Relaxed surfaces of Ir7Co2Mn (Pm)

Miller indices refer to the conventional cell with roughly a = 4.7 Å, b = 2.7 Å, c = 10.9 Å, beta = 98.2°. A slab's termination, or an adsorbate's site, needn't be the most stable one. Unless it was free, the lattice is the bulk crystal's, which may come from another functional.

A (001) slab (2 Co, 7 Ir and 1 Mn atoms, net moment 2.3 μB), relaxed in RPBE with the first 4 atoms held:
10
Lattice="2.7264 0 0 0 4.6997 0 0 0 22.9291" pbc="T T F"
Ir 1.363 2.356 5.983
Ir 0 4.66 5.952
Ir 1.363 0.75 8.107
Mn 0 3.129 8.109
Ir 1.363 2.354 10.308
Ir 0 4.684 10.33
Co 0 1.569 12.433
Co 1.363 3.902 12.445
Ir 1.363 2.343 14.483
Ir 0 4.692 14.478

A (001) slab with N added as an adsorbate (8 Co, 28 Ir, 4 Mn and 1 N atoms, net moment 9 μB), relaxed in RPBE with the first 16 atoms held:
41
Lattice="5.4527 4.6997 0 -5.4527 4.6997 0 0 0 22.9291" pbc="T T F"
Ir -1.363 2.356 5.983
Ir 1.363 2.356 5.983
Ir -2.726 4.66 5.952
Ir 0 4.66 5.952
Ir 2.726 4.66 5.952
Ir -1.363 7.055 5.983
Ir 1.363 7.055 5.983
Ir 0 9.36 5.952
Mn -2.726 3.129 8.109
Mn 0 3.129 8.109
Mn 2.726 3.129 8.109
Ir -4.09 5.45 8.107
Ir -1.363 5.45 8.107
Ir 1.363 5.45 8.107
Ir 4.09 5.45 8.107
Mn 0 7.829 8.109
Ir -1.364 2.35 10.305
Ir 1.363 2.35 10.305
Ir -2.723 4.684 10.325
Ir 0 4.69 10.317
Ir 2.722 4.684 10.325
Ir -1.365 7.054 10.302
Ir 1.365 7.054 10.302
Ir 0 9.387 10.328
Co 0.001 1.567 12.422
Co -4.1 3.916 12.442
Co -1.336 3.879 12.438
Co 1.336 3.879 12.438
Co 4.1 3.916 12.442
Co -2.737 6.274 12.431
Co 0 6.299 12.411
Co 2.737 6.273 12.431
Ir 0 4.768 14.45
Ir -2.672 4.666 14.451
Ir 2.672 4.666 14.451
Ir -1.375 7.053 14.472
Ir 1.375 7.053 14.472
Ir -1.422 2.373 14.553
Ir 1.422 2.373 14.554
Ir 0 9.324 14.556
N 0 1.56 15.63

A (001) slab with N added as an adsorbate (8 Co, 28 Ir, 4 Mn and 1 N atoms, net moment 7.2 μB), relaxed in RPBE with the first 24 atoms held:
41
Lattice="5.4527 4.6997 0 -5.4527 4.6997 0 0 0 22.9291" pbc="T T F"
Ir -1.363 2.345 5.947
Ir 1.363 2.345 5.947
Ir -1.363 7.044 5.947
Ir 1.363 7.044 5.947
Ir -2.726 4.693 5.952
Ir 0 4.693 5.952
Ir 2.726 4.693 5.952
Ir 0 9.393 5.952
Co 0 1.569 7.996
Co -4.09 3.903 7.985
Co -1.363 3.903 7.985
Co 1.363 3.903 7.985
Co 4.09 3.903 7.985
Co -2.726 6.269 7.996
Co 0 6.269 7.996
Co 2.726 6.269 7.996
Ir -1.363 2.35 10.118
Ir 1.363 2.35 10.118
Ir -2.726 4.688 10.102
Ir 0 4.688 10.102
Ir 2.726 4.688 10.102
Ir -1.363 7.05 10.118
Ir 1.363 7.05 10.118
Ir 0 9.387 10.102
Mn -2.726 3.125 12.29
Mn -0.011 3.135 12.311
Mn 2.726 3.123 12.315
Ir 1.37 5.45 12.332
Ir 4.082 5.45 12.332
Ir -4.098 5.473 12.326
Ir -1.355 5.473 12.326
Mn 0.011 7.835 12.311
Ir -2.726 4.593 14.449
Ir -1.344 2.346 14.455
Ir -5.398 4.689 14.474
Ir -0.055 4.689 14.474
Ir 1.344 7.046 14.455
Ir 1.319 2.31 14.569
Ir 2.726 4.738 14.553
Ir -1.319 7.01 14.569
N 2.726 3.13 15.656

A (001) slab with O added as an adsorbate (8 Co, 28 Ir, 4 Mn and 1 O atoms, net moment 8.7 μB), relaxed in RPBE with the first 16 atoms held:
41
Lattice="5.4527 4.6997 0 -5.4527 4.6997 0 0 0 22.9291" pbc="T T F"
Ir -1.363 2.356 5.983
Ir 1.363 2.356 5.983
Ir -2.726 4.66 5.952
Ir 0 4.66 5.952
Ir 2.726 4.66 5.952
Ir -1.363 7.055 5.983
Ir 1.363 7.055 5.983
Ir 0 9.36 5.952
Mn -2.726 3.129 8.109
Mn 0 3.129 8.109
Mn 2.726 3.129 8.109
Ir -4.09 5.45 8.107
Ir -1.363 5.45 8.107
Ir 1.363 5.45 8.107
Ir 4.09 5.45 8.107
Mn 0 7.829 8.109
Ir -1.363 2.35 10.308
Ir 1.363 2.35 10.308
Ir -2.723 4.685 10.33
Ir 0 4.687 10.318
Ir 2.723 4.685 10.33
Ir -1.366 7.054 10.305
Ir 1.366 7.054 10.305
Ir 0 9.389 10.328
Co 0 1.57 12.431
Co -4.116 3.92 12.442
Co -1.338 3.877 12.441
Co 1.338 3.877 12.441
Co 4.116 3.92 12.442
Co -2.743 6.279 12.433
Co 0 6.278 12.407
Co 2.743 6.279 12.433
Ir -2.677 4.666 14.447
Ir 2.677 4.666 14.447
Ir 0 4.756 14.458
Ir -1.373 7.058 14.46
Ir 1.373 7.058 14.46
Ir -1.436 2.384 14.569
Ir 1.436 2.384 14.569
Ir 0 9.313 14.564
O 0 1.557 15.747

A (001) slab with O added as an adsorbate (8 Co, 28 Ir, 4 Mn and 1 O atoms, net moment 8.3 μB), relaxed in RPBE with the first 24 atoms held:
41
Lattice="5.4527 4.6997 0 -5.4527 4.6997 0 0 0 22.9291" pbc="T T F"
Ir -1.363 2.345 5.947
Ir 1.363 2.345 5.947
Ir -1.363 7.044 5.947
Ir 1.363 7.044 5.947
Ir -2.726 4.693 5.952
Ir 0 4.693 5.952
Ir 2.726 4.693 5.952
Ir 0 9.393 5.952
Co 0 1.569 7.996
Co -4.09 3.903 7.985
Co -1.363 3.903 7.985
Co 1.363 3.903 7.985
Co 4.09 3.903 7.985
Co -2.726 6.269 7.996
Co 0 6.269 7.996
Co 2.726 6.269 7.996
Ir -1.363 2.35 10.118
Ir 1.363 2.35 10.118
Ir -2.726 4.688 10.102
Ir 0 4.688 10.102
Ir 2.726 4.688 10.102
Ir -1.363 7.05 10.118
Ir 1.363 7.05 10.118
Ir 0 9.387 10.102
Mn -2.727 3.126 12.307
Mn -0.001 3.126 12.326
Mn 2.729 3.126 12.326
Ir -1.363 5.448 12.331
Ir 1.364 5.447 12.317
Ir 4.09 5.447 12.331
Ir -4.089 5.46 12.323
Mn 0 7.826 12.308
Ir -1.411 2.337 14.442
Ir -1.315 7.037 14.442
Ir 1.364 7.101 14.443
Ir 1.362 2.317 14.531
Ir -2.723 4.677 14.467
Ir -0.018 4.68 14.542
Ir 2.745 4.681 14.542
Ir -0.003 9.376 14.467
O 1.364 3.874 15.874

A (001) slab with O added as an adsorbate (8 Co, 28 Ir, 4 Mn and 1 O atoms, net moment 8.4 μB), relaxed in RPBE with the first 16 atoms held:
41
Lattice="5.4527 4.6997 0 -5.4527 4.6997 0 0 0 22.9291" pbc="T T F"
Ir -1.363 2.356 5.983
Ir 1.363 2.356 5.983
Ir -2.726 4.66 5.952
Ir 0 4.66 5.952
Ir 2.726 4.66 5.952
Ir -1.363 7.055 5.983
Ir 1.363 7.055 5.983
Ir 0 9.36 5.952
Mn -2.726 3.129 8.109
Mn 0 3.129 8.109
Mn 2.726 3.129 8.109
Ir -4.09 5.45 8.107
Ir -1.363 5.45 8.107
Ir 1.363 5.45 8.107
Ir 4.09 5.45 8.107
Mn 0 7.829 8.109
Ir -1.362 2.356 10.291
Ir 1.362 2.356 10.291
Ir -2.729 4.685 10.324
Ir 0 4.69 10.325
Ir 2.729 4.685 10.324
Ir -1.362 7.053 10.315
Ir 1.362 7.053 10.315
Ir 0 9.389 10.339
Co 0 1.568 12.415
Co -1.366 3.902 12.422
Co 1.366 3.902 12.422
Co -2.727 6.269 12.415
Co 0 6.275 12.445
Co 2.727 6.269 12.415
Co -4.096 3.901 12.455
Co 4.096 3.901 12.455
Ir -1.369 2.33 14.441
Ir 1.369 2.33 14.442
Ir -2.674 4.729 14.449
Ir 2.674 4.729 14.449
Ir 0 4.637 14.462
Ir 0 0.055 14.575
Ir -1.406 7.026 14.57
Ir 1.406 7.026 14.57
O 0 7.837 15.823
